Relaxed point defects in Sc2Mo3O12 (Pbcn)

Each is one defect in a periodic cell, named by the atoms that it adds and removes. Nearby atoms may have rearranged, and its site needn't be the most stable one. Unless it was free, the lattice is the bulk crystal's, which may come from another functional.

One interstitial Be atom (BeMo12O48Sc8, charge +2), loosely relaxed in r2SCAN:
69
Lattice="0 9.5919 0 0 0 9.6859 13.2955 0 0" pbc="T T T"
O 10.16 3.173 0.128
O 3.507 1.261 0.156
O 9.842 7.893 0.165
Sc 1.595 2.446 0.291
Sc 5.156 7.202 0.282
O 12.978 2.983 0.747
O 6.998 8.03 0.783
O 8.6 0.817 0.897
O 11.576 5.523 0.929
O 7.36 3.683 1.12
Be 3.116 0.204 1.236
Mo 11.443 3.786 1.161
O 12.583 8.386 1.178
Mo 8.605 8.669 1.16
O 1.644 0.509 1.626
O 5.391 5.755 1.722
O 4.093 8.747 1.789
O 2.274 3.347 2.031
Mo 6.593 4.623 2.392
Mo 0.152 9.287 2.386
O 11.074 3.439 2.839
O 8.933 8.344 2.856
O 12.384 0.858 3.121
O 7.809 5.571 3.23
O 5.785 3.547 3.532
O 0.743 8.2 3.595
Mo 4.666 8.662 3.587
Mo 1.947 3.777 3.72
O 6.207 7.894 3.805
O 1.962 5.526 3.921
O 4.782 0.717 4.107
O 0.371 3.167 4.173
Sc 11.732 2.383 4.54
Sc 8.237 7.222 4.48
O 3.475 7.87 4.573
O 3.161 3.045 4.761
O 9.862 1.614 4.971
O 10.12 6.55 4.997
Sc 5.103 2.52 5.204
Sc 1.582 7.111 5.207
O 7.037 1.82 5.58
O 12.947 6.43 5.598
O 11.356 4.043 5.723
O 8.351 8.88 5.714
Mo 8.552 1.016 5.989
Mo 11.355 5.781 5.995
O 12.551 1.234 6.08
O 7.421 6.148 6.072
O 1.258 8.79 6.427
O 5.443 4.119 6.453
O 4.367 1.465 6.949
O 2.336 6.092 6.853
Mo 6.684 5.08 7.249
Mo 0.081 0.218 7.252
O 8.889 1.304 7.695
O 11.031 6.09 7.701
O 7.888 4.01 7.945
O 12.204 8.767 8.043
Mo 4.807 0.937 8.543
O 0.923 1.205 8.464
O 5.902 6.016 8.531
O 5.006 8.802 8.549
Mo 2.007 5.813 8.558
O 2.111 4.062 8.88
O 0.41 6.411 8.932
O 6.297 1.699 8.993
Sc 8.292 2.469 9.337
Sc 11.717 7.172 9.33
O 3.184 6.697 9.536

One interstitial Be atom (BeMo12O48Sc8), loosely relaxed in r2SCAN:
69
Lattice="0 9.5919 0 0 0 9.6859 13.2955 0 0" pbc="T T T"
O 9.773 7.887 0.104
O 10.134 3.077 0.156
Sc 1.648 2.387 0.321
Sc 5.047 7.154 0.343
O 6.988 7.89 0.77
O 8.491 0.742 0.923
O 11.423 5.577 0.872
O 12.941 3.067 1.114
O 12.473 8.342 1.122
O 7.422 3.532 1.201
Mo 11.293 3.866 1.222
Mo 8.553 8.59 1.162
O 5.431 5.563 1.667
O 1.105 1.097 1.83
O 2.425 3.611 1.927
O 4.36 8.269 1.983
Be 13.293 2.122 2.414
Mo 6.647 4.537 2.42
Mo 13.292 9.195 2.421
O 10.882 3.612 2.912
O 8.932 8.261 2.852
O 12.178 1.101 2.989
O 7.865 5.561 3.172
O 5.869 3.534 3.639
Mo 1.996 3.861 3.611
O 0.357 3.049 3.721
O 0.796 8.356 3.744
Mo 4.738 8.588 3.674
O 4.797 0.739 3.922
O 1.847 5.568 3.965
O 6.303 7.885 4.064
Sc 11.637 2.378 4.514
Sc 8.246 7.154 4.496
O 3.164 3.088 4.676
O 3.517 7.877 4.726
O 10.158 6.476 4.933
O 9.797 1.643 4.998
Sc 5.062 2.378 5.177
Sc 1.617 7.23 5.246
O 6.998 1.644 5.625
O 11.523 4.051 5.737
O 12.949 6.531 5.654
O 8.501 8.785 5.772
Mo 8.553 0.933 6.03
O 12.587 1.269 5.99
Mo 11.392 5.792 5.99
O 7.433 6.004 6.045
O 5.431 3.977 6.5
O 1.253 8.83 6.573
O 4.364 1.261 6.809
O 2.317 6.1 6.859
Mo -0.001 0.262 7.26
Mo 6.644 5.004 7.261
O 8.926 1.255 7.721
O 10.967 6.077 7.673
O 12.042 8.821 7.945
O 7.853 3.974 8.024
Mo 4.735 0.939 8.5
O 0.711 1.269 8.526
Mo 1.898 5.795 8.542
O 5.858 6.01 8.474
O 1.776 4.049 8.782
O 4.779 8.792 8.759
O 6.295 1.639 8.903
O 0.339 6.529 8.888
Sc 8.233 2.378 9.349
Sc 11.674 7.234 9.278
O 3.501 1.663 9.533
O 3.138 6.465 9.602

One interstitial Be atom (BeMo12O48Sc8, charge +1, atomic moments summing to 0.9 μB), loosely relaxed in r2SCAN:
69
Lattice="0 9.5919 0 0 0 9.6859 13.2955 0 0" pbc="T T T"
O 9.794 7.885 0.126
O 10.148 3.096 0.177
Sc 1.676 2.382 0.287
Sc 5.063 7.149 0.341
O 6.996 7.896 0.77
O 8.507 0.745 0.923
O 11.415 5.556 0.879
O 12.945 3.077 1.127
O 12.505 8.335 1.132
O 7.428 3.528 1.206
Mo 8.557 8.595 1.169
Mo 11.295 3.858 1.254
O 5.433 5.56 1.663
O 1.097 1.101 1.85
O 2.453 3.626 1.917
O 4.365 8.276 1.976
Be 13.293 2.139 2.418
Mo 6.646 4.535 2.421
Mo 13.292 9.213 2.421
O 10.84 3.626 2.922
O 8.926 8.269 2.859
O 12.189 1.103 2.982
O 7.86 5.559 3.178
O 5.86 3.531 3.636
Mo 1.995 3.857 3.584
O 0.348 3.069 3.71
O 0.782 8.344 3.716
Mo 4.734 8.593 3.668
O 4.783 0.743 3.92
O 1.863 5.556 3.957
O 6.295 7.892 4.066
Sc 8.229 7.149 4.498
Sc 11.614 2.38 4.55
O 3.143 3.101 4.663
O 3.497 7.877 4.707
O 10.162 6.477 4.931
O 9.8 1.638 4.994
Sc 5.073 2.379 5.174
Sc 1.632 7.223 5.256
O 6.996 1.63 5.629
O 12.95 6.543 5.632
O 11.538 4.053 5.725
O 8.503 8.785 5.78
Mo 8.552 0.928 6.035
O 12.578 1.262 5.993
Mo 11.399 5.799 5.979
O 7.437 6 6.049
O 5.435 3.97 6.497
O 1.244 8.829 6.567
O 4.366 1.256 6.806
O 2.306 6.094 6.864
Mo 13.293 0.26 7.261
Mo 6.645 4.999 7.262
O 8.927 1.256 7.721
O 10.984 6.087 7.665
O 7.853 3.969 8.029
O 12.049 8.826 7.955
Mo 4.738 0.928 8.492
O 0.711 1.262 8.53
Mo 1.893 5.797 8.549
O 5.855 6.004 8.472
O 4.78 8.785 8.747
O 1.756 4.051 8.794
O 6.296 1.627 8.897
O 0.342 6.542 8.901
Sc 11.66 7.224 9.269
Sc 8.217 2.379 9.352
O 3.494 1.649 9.531
O 3.132 6.465 9.601
